Relaxed structures from a DFT study of one Cl2 molecule in hydrogenated amorphous silicon carbonitride (SiCN:H) with 39% H (modelled as Si36N22C28H54)

They can include metastable forms, forms that only their symmetry keeps from distorting, and reference structures, such as a clean host or a free molecule. Many lattices were held, and may come from another functional. Learned potentials proposed many of the starting structures, and made any amorphous part.

A cell of the film with one added Cl2 (28 C, 2 Cl, 54 H, 22 N and 36 Si atoms), relaxed in r2SCAN+rVV10:
142
Lattice="11.5256 -0.1591 -0.205 -0.1579 11.5632 0.3042 -0.2046 0.3051 11.4798" pbc="T T T"
H 11.47 3.311 0.093
H 8.207 1.617 0.196
H 10.513 8.913 0.231
Si 5.899 2.034 0.319
C 5.686 3.876 0.331
C 0.601 6.851 0.25
C 5.556 7.548 0.329
Si 0.431 8.731 0.322
H 5.379 6.506 0.634
H 4.707 4.162 0.738
H 1.583 6.578 0.652
Si 10.807 5.563 0.758
H 6.453 4.366 0.944
Cl 10.106 0.162 1.048
C 11.427 3.808 1.071
N 2.195 2.032 1.533
Cl 7.95 10.797 1.51
H 10.614 3.297 1.613
N 5.766 10.306 1.571
N 1.263 9.409 1.721
Si 2.955 9.658 1.698
H 2.541 4.563 1.783
N 5.724 1.439 1.924
Si 5.612 8.533 1.944
H 9.023 5.974 2.071
H 7.834 8.135 2.107
H 10.045 8.982 2.146
Si 1.496 3.565 2.163
N 10.019 6.171 2.18
H 3.585 7.349 2.274
H 5.211 2.17 2.415
N 3.413 11.146 2.535
H 1.482 6.301 2.664
C 3.888 8.326 2.701
Si 5.134 11.418 2.748
Si 2.517 0.849 2.801
H 7.586 5.324 2.83
N 7.072 8.219 2.782
H 4.66 4.811 3.079
C 10.487 8.875 3.141
H 0.091 0.512 3.172
H 6.753 2.752 3.295
Si 0.645 9.709 3.334
H 8.351 0.975 3.472
Si 10.29 7.083 3.629
H 9.057 3.473 3.669
H 9.882 9.514 3.778
C 0.842 11.542 3.778
N 3.358 1.749 4.066
C 1.212 3.905 4.104
Si 1.495 5.795 4.055
C 6.265 2.867 4.263
Si 7.91 5.493 4.277
Si 5.262 4.423 4.384
Si 7.613 8.514 4.397
Si 7.666 0.134 4.48
Si 3.135 8.179 4.451
N 1.478 8.723 4.508
C 5.682 11.315 4.466
Si 5.021 1.443 4.626
C 9.05 3.945 4.669
C 8.751 7.084 4.668
N 2.883 6.464 4.857
N 8.213 10.116 4.864
H 0.891 11.587 4.876
Si 10.993 4.371 4.998
N 6.335 5.632 5.002
C -0.009 6.383 4.976
Si 2.559 2.972 5.144
H 9.106 10.128 5.349
N 6.217 8.378 5.354
Si 7.668 2.87 5.556
C 4.026 4.056 5.691
H 9.097 6.994 5.706
Si 5.424 9.873 5.712
Si 0.732 7.909 5.894
C 3.76 9.199 5.896
N 7.764 1.129 5.961
H 10.008 8.843 6.027
H 2.99 9.963 5.971
Si 6.048 6.875 6.174
Si 3.366 5.617 6.328
H 2.348 11.378 6.3
C 4.857 1.385 6.396
H 11.297 3.878 6.363
C 10.955 8.778 6.55
Si 3.166 0.739 6.937
H 0.975 1.918 6.865
C 2.026 2.238 6.868
H -0.18 9.945 6.945
Si 6.425 0.693 7.027
Si 5.044 3.154 6.978
N 4.532 6.704 6.983
C 6.882 3.643 7.081
H 7.016 4.722 7.102
H 7.122 6.802 7.202
N 1.887 7.778 7.254
Si 3.603 8.123 7.4
C 6.066 10.445 7.353
H 10.729 8.329 7.527
N 2.303 5.029 7.58
H 6.968 9.879 7.619
H 7.279 3.251 8.017
H 1.373 7.662 8.124
H 1.826 5.712 8.152
Si 2.514 3.444 8.276
N 4.206 3.098 8.499
N 6.274 1.321 8.63
H 8.834 11.439 8.566
Si 4.925 10.315 8.802
N 4.175 8.729 8.94
C 3.439 11.548 8.879
Si 4.602 1.54 9.152
C 8.998 0.267 9.286
H 9.617 1.171 9.297
H 1 8.865 9.469
H -0.119 10.212 9.627
Si 7.264 0.622 9.845
H 9.618 5.293 10.021
C 1.951 3.412 10.108
C 0.755 9.732 10.086
H 0.854 3.394 10.188
Si 2.199 10.906 10.23
H 9.311 11.087 10.242
C 6.03 10.645 10.301
H 2.27 4.412 10.452
N 1.624 0.664 10.745
H 8.837 6.726 10.707
H 0.435 6.879 10.663
H 2.924 7.273 10.676
Si 3.924 8.369 10.651
H 6.531 9.755 10.687
H 5.555 4.566 10.787
H 0.641 0.58 10.996
C 4.345 1.403 10.966
C 9.245 5.737 10.952
N 7.18 1.841 11.079
Si 2.502 2.012 11.321
H 8.415 5.106 11.292
H 6.328 7.84 11.308
C 3.316 9.971 11.412
Si 4.755 11.113 11.527

A cell of the film with one added Cl2 (28 C, 2 Cl, 54 H, 22 N and 36 Si atoms), relaxed in r2SCAN+rVV10:
142
Lattice="11.5256 -0.1591 -0.205 -0.1579 11.5632 0.3042 -0.2046 0.3051 11.4798" pbc="T T T"
Cl 11.5 0.171 0.093
H 11.448 3.291 0.126
C 5.822 3.827 0.294
C 0.612 6.825 0.253
Si 0.429 8.706 0.349
H 10.505 8.853 0.267
H 8.166 1.249 0.384
Si 5.931 1.976 0.362
C 5.525 7.579 0.362
H 4.838 4.168 0.646
H 1.594 6.552 0.654
H 5.323 6.554 0.707
Si 10.812 5.549 0.778
H 6.577 4.303 0.931
C 11.429 3.793 1.102
Cl 9.682 0.062 1.339
N 2.264 2.045 1.544
N 5.705 10.343 1.576
H 10.623 3.288 1.658
Si 2.957 9.64 1.738
H 2.542 4.575 1.784
N 1.27 9.35 1.756
H 9.023 6.26 1.946
N 5.639 1.455 1.969
Si 5.634 8.624 1.952
H 7.877 8.673 2.092
Si 1.511 3.567 2.172
N 10.014 6.181 2.186
H 10.041 8.997 2.182
H 3.631 7.334 2.312
H 5.025 2.164 2.372
N 3.364 11.137 2.58
H 1.479 6.296 2.672
C 3.915 8.319 2.73
Si 2.495 0.845 2.831
H 7.573 5.336 2.808
N 7.145 8.391 2.751
Si 5.101 11.403 2.751
H 4.641 4.786 3.081
H 0.036 0.496 3.156
C 10.482 8.875 3.175
H 6.713 2.736 3.291
H 8.275 0.969 3.446
Si 0.641 9.7 3.353
Si 10.282 7.082 3.643
H 9.049 3.471 3.66
H 9.893 9.519 3.822
C 0.797 11.552 3.775
N 3.341 1.739 4.099
C 1.217 3.901 4.112
Si 1.492 5.792 4.064
Si 7.902 5.498 4.249
C 6.255 2.86 4.272
Si 5.256 4.414 4.386
Si 7.626 8.542 4.397
Si 7.637 0.132 4.487
Si 3.134 8.18 4.465
N 1.475 8.726 4.533
C 5.657 11.306 4.479
Si 5.018 1.433 4.636
C 9.04 3.946 4.659
C 8.737 7.087 4.671
N 2.877 6.462 4.868
N 8.221 10.136 4.888
H 0.824 11.605 4.875
Si 10.98 4.367 4.996
N 6.327 5.631 4.989
C -0.017 6.375 4.98
Si 2.556 2.973 5.16
N 6.217 8.378 5.338
H 9.092 10.162 5.411
Si 7.661 2.871 5.552
C 4.024 4.055 5.703
H 9.062 6.978 5.714
Si 5.416 9.866 5.715
Si 0.723 7.901 5.905
C 3.754 9.194 5.915
N 7.755 1.129 5.968
H 9.994 8.823 6.037
H 2.987 9.961 5.986
Si 6.049 6.876 6.162
Si 3.371 5.619 6.332
H 2.338 11.386 6.306
C 4.859 1.383 6.414
H 11.284 3.867 6.359
C 10.938 8.758 6.566
Si 3.166 0.741 6.942
H 0.97 1.933 6.881
C 2.024 2.243 6.896
Si 6.427 0.688 7.049
Si 5.048 3.153 6.983
N 4.536 6.707 6.984
H -0.202 9.924 6.971
C 6.883 3.641 7.083
H 7.015 4.72 7.111
H 7.123 6.8 7.19
N 1.875 7.768 7.265
Si 3.59 8.114 7.41
C 6.055 10.436 7.362
H 10.709 8.299 7.537
N 2.312 5.036 7.593
H 6.952 9.864 7.633
H 7.285 3.242 8.016
H 1.363 7.654 8.138
H 1.84 5.721 8.166
Si 2.535 3.459 8.284
N 4.218 3.094 8.511
H 8.736 11.278 8.559
N 6.286 1.306 8.67
Si 4.909 10.291 8.807
C 3.429 11.544 8.883
N 4.136 8.721 8.955
H 9.576 1.042 9.214
Si 4.61 1.534 9.168
C 8.95 0.145 9.263
H 0.948 8.871 9.471
H -0.17 10.215 9.671
H 1.048 1.199 9.834
Si 7.244 0.528 9.87
H 9.642 5.288 10.034
C 2.003 3.454 10.134
C 0.718 9.735 10.1
Si 2.194 10.868 10.217
H 9.285 10.985 10.223
H 0.912 3.511 10.268
C 5.988 10.589 10.308
H 2.389 4.439 10.451
N 1.574 0.771 10.601
H 5.751 4.487 10.746
H 8.835 6.702 10.725
H 0.444 6.854 10.665
H 2.894 7.285 10.7
Si 3.891 8.383 10.677
H 6.469 9.692 10.701
C 4.348 1.401 10.981
C 9.257 5.718 10.967
N 7.178 1.61 11.213
Si 2.571 2.067 11.346
H 8.436 5.072 11.301
H 6.285 7.82 11.323
C 3.268 9.998 11.431
Si 4.748 11.099 11.562

A cell of the film (28 C, 54 H, 22 N and 36 Si atoms), relaxed in r2SCAN+rVV10:
140
Lattice="11.5256 -0.1591 -0.205 -0.1579 11.5632 0.3042 -0.2046 0.3051 11.4798" pbc="T T T"
C 0.596 6.881 0.23
H 10.509 8.956 0.23
H -0.034 3.508 0.295
C 5.906 3.792 0.261
Si 0.427 8.759 0.306
Si 5.954 1.941 0.369
C 5.524 7.556 0.354
H 8.153 1.094 0.513
H 4.913 4.155 0.563
H 1.578 6.622 0.641
Si 10.811 5.588 0.747
H 5.316 6.534 0.705
H 6.641 4.265 0.924
C 11.446 3.838 1.072
N 2.225 2.067 1.538
H 10.63 3.331 1.613
N 5.698 10.334 1.577
N 1.246 9.417 1.716
Si 2.945 9.666 1.702
H 2.557 4.6 1.784
Si 5.609 8.612 1.938
N 5.634 1.452 1.976
H 9.004 6.119 1.99
H 7.859 8.364 2.067
Si 1.519 3.595 2.162
N 10.008 6.205 2.156
H 9.991 9.053 2.171
H 3.593 7.348 2.295
H 5 2.157 2.353
N 3.35 11.148 2.575
H 1.478 6.313 2.657
C 3.883 8.333 2.709
Si 5.085 11.398 2.748
Si 2.482 0.866 2.811
H 7.574 5.344 2.804
N 7.103 8.33 2.752
H 0.024 0.493 2.857
H 4.649 4.796 3.067
C 10.466 8.911 3.148
H 6.705 2.743 3.276
Si 0.631 9.725 3.324
H 8.288 0.948 3.407
H 9.051 3.491 3.645
Si 10.274 7.106 3.613
C 0.728 11.594 3.668
H 9.899 9.533 3.836
N 3.332 1.74 4.094
C 1.214 3.921 4.105
Si 1.489 5.812 4.051
Si 7.899 5.508 4.248
C 6.255 2.867 4.261
H 0.726 0.183 4.442
Si 5.255 4.422 4.376
Si 3.125 8.202 4.45
Si 7.609 8.539 4.383
Si 7.634 0.134 4.468
N 1.464 8.761 4.513
C 5.655 11.312 4.472
Si 5.016 1.439 4.632
C 9.043 3.96 4.647
C 8.737 7.099 4.652
N 2.867 6.483 4.861
N 8.211 10.135 4.863
Si 10.983 4.392 4.983
N 6.326 5.639 4.982
C -0.023 6.406 4.955
Si 2.552 2.981 5.158
N 6.212 8.386 5.337
H 9.049 10.143 5.439
Si 7.665 2.879 5.536
C 4.023 4.065 5.691
H 9.078 6.998 5.69
Si 5.417 9.878 5.714
N 7.771 1.135 5.945
Si 0.72 7.924 5.889
C 3.752 9.208 5.905
H 9.993 8.841 6.021
H 2.988 9.978 5.983
Si 6.043 6.883 6.156
Si 3.364 5.627 6.325
H 2.346 11.405 6.3
C 4.879 1.393 6.415
H 11.287 3.907 6.351
C 10.936 8.78 6.552
Si 3.18 0.75 6.946
H 0.99 1.932 6.906
C 2.04 2.254 6.891
Si 5.051 3.165 6.974
N 4.531 6.714 6.972
H -0.205 9.948 6.954
Si 6.451 0.698 7.05
C 6.889 3.648 7.068
H 7.027 4.727 7.1
H 7.119 6.805 7.182
N 1.871 7.779 7.247
Si 3.589 8.123 7.397
C 6.07 10.447 7.357
H 10.708 8.322 7.524
N 2.324 5.038 7.598
H 6.964 9.867 7.623
H 7.289 3.246 8
H 1.357 7.661 8.117
H 1.879 5.724 8.192
Si 2.548 3.455 8.294
N 4.242 3.097 8.511
N 6.343 1.309 8.689
Si 4.915 10.292 8.798
N 4.151 8.718 8.938
H 8.969 11.047 8.878
C 3.457 11.553 8.88
H 9.559 1.096 9.175
Si 4.64 1.535 9.167
C 9.042 0.164 9.43
H 0.969 8.914 9.442
H -0.148 10.258 9.619
Si 7.272 0.492 9.891
H 9.66 5.324 9.997
C 1.992 3.435 10.125
C 0.73 9.776 10.069
H 0.895 3.427 10.207
Si 2.2 10.921 10.227
C 6.006 10.567 10.301
H 2.317 4.435 10.467
H 0.441 6.902 10.645
H 9.407 11.259 10.578
N 1.646 0.695 10.743
H 5.881 4.435 10.714
H 8.819 6.714 10.696
H 2.907 7.264 10.667
Si 3.899 8.369 10.658
H 6.463 9.657 10.691
H 0.641 0.679 10.881
C 9.261 5.737 10.932
C 4.371 1.393 10.974
N 7.221 1.513 11.291
Si 2.541 2.031 11.33
H 8.453 5.072 11.256
H 6.291 7.79 11.329
C 3.282 9.972 11.404
Si 4.752 11.084 11.55

A cell of the film with one added Cl2 (28 C, 2 Cl, 54 H, 22 N and 36 Si atoms), relaxed in r2SCAN+rVV10:
142
Lattice="11.5422 -0.4428 -0.017 -0.4551 11.1188 -0.7802 -0.0184 -0.7588 11.5805" pbc="T T T"
Cl 8.08 10.612 -0.646
H 6.108 2.667 -0.205
H 0.391 0.963 -0.059
Si 1.492 5.26 0.019
Si 5.466 7.441 -0.035
Si 2.513 2.331 0.078
N 11.326 4.278 0.103
H 2.986 7.943 0.197
Si 4.736 4.535 0.254
H 4.444 0.885 0.394
N 5.605 3.076 0.576
H 6.048 8.657 0.579
H 1.507 6.571 0.728
Si 11.193 2.691 0.82
C 2.804 4.103 0.814
H 2.997 0.03 0.914
H 9.76 2.322 0.926
C 3.52 0.993 0.971
H 10.693 10.473 0.971
Si 7.708 5.468 1.083
C 5.788 5.928 1.066
H 8.41 7.757 1.4
Cl 7.156 0.445 1.565
H 1.36 0 1.819
C 8.518 6.863 2.036
Si 6.246 3.154 2.136
H 9.599 6.675 2.054
N 7.769 4.017 2.155
H 4.483 9.255 2.172
H 0.08 10.26 2.34
C 0.462 -0.014 2.429
C 0.434 3.164 2.502
H 6.933 9.1 2.54
Si 2.159 3.868 2.588
H 2.863 10.292 2.617
Si 3.968 1.338 2.734
H 9.393 0.905 2.909
N 5.872 1.611 2.928
Si 5.51 5.81 2.961
H 11.369 3.394 3.101
N 5.179 4.115 3.094
H 10.369 5.005 3.136
H 1.21 5.904 3.191
N 6.609 8.507 3.307
Si 0.121 1.555 3.392
N 3.106 2.687 3.442
Si 4.891 8.636 3.445
N 4.322 6.995 3.53
N 1.987 5.346 3.552
N 9.974 1.029 3.742
Si 7.778 7.292 3.707
N 3.549 0.078 3.788
Si 8.128 4.412 3.877
H -0.027 7.569 4.024
H 7.203 10.396 3.979
C 9.903 5.004 4.129
H 10.543 9.664 4.118
C 6.883 5.798 4.285
Si 4.297 3.408 4.446
Si 3.113 6.233 4.518
Si 6.54 1.635 4.622
H 0.854 1.612 4.672
H 10.4 4.217 4.712
N 9.026 7.695 4.806
N 4.26 9.566 4.793
Si 10.398 6.654 4.886
C 7.896 2.919 4.964
C -0.41 10.265 5.038
C 7.584 0.244 5.238
Si 9.073 1.36 5.154
H 9.059 8.596 5.26
H 0.069 9.326 5.323
Si 4.058 0.102 5.421
C 4.077 4.94 5.435
C 4.964 1.901 5.513
H 0.863 -0.169 5.569
N 2.552 7.405 5.73
Si 5.803 5.664 5.866
H 6.365 8.066 5.942
Si 3.947 8.461 6.145
H 11.188 1.625 6.208
H 1.038 4.517 6.196
H 7.249 0.08 6.271
C 5.569 7.473 6.416
H 3.021 0.181 6.477
H 7.893 9.704 6.53
C 10.229 1.249 6.614
C 11.009 6.658 6.663
Si 7.894 3.469 6.782
Si 1.326 6.868 6.932
H 10.716 7.663 7.008
Si 3.289 4.764 7.067
C 1.479 5.042 7.054
Si 10.703 -0.463 7.217
Si 5.18 2.691 7.188
C 8.736 9.856 7.21
N 9.515 3.946 7.261
C 6.302 4.341 7.267
H 7.773 2.14 7.464
H 5.732 7.572 7.493
H 4.471 10.355 7.567
N 3.627 3.209 7.703
H 8.959 8.901 7.699
C 3.745 9.535 7.656
Si 9.998 5.525 7.844
H 2.751 9.97 7.776
H 7.93 6.738 7.873
H 1.41 -0.329 8.016
Si 10.137 2.444 8.022
H 5.701 1.726 8.195
N 4.075 5.828 8.249
N 8.665 6.372 8.473
N 1.817 7.351 8.545
H -0.177 10.278 8.491
C 0.502 -0.033 8.56
N 0.268 2.868 8.62
H 3.981 8.978 8.565
Si 0.798 4.502 8.711
H 8.841 -0.582 8.778
Si 5.529 5.088 8.927
H 1.42 8.181 8.973
H 3.447 0.939 9.342
Si 3.371 3.332 9.408
C 10.894 5.038 9.357
H 6.284 7.354 9.406
Si 0.949 1.508 9.492
Si 2.93 6.343 9.453
C 9.322 2.34 9.694
H 8.228 2.38 9.71
C 2.808 1.672 9.841
C 2.15 4.686 9.89
H -0.248 6.352 9.91
C 6.375 6.4 9.954
N 4.86 3.928 10.1
Si 8.197 6.199 10.139
H 9.627 1.421 10.212
Si 10.001 3.904 10.563
H 3.867 8.24 10.707
H 8.871 7.283 10.884
C 3.696 7.178 10.957
N 8.522 4.723 11.096
C 0.636 1.257 11.36
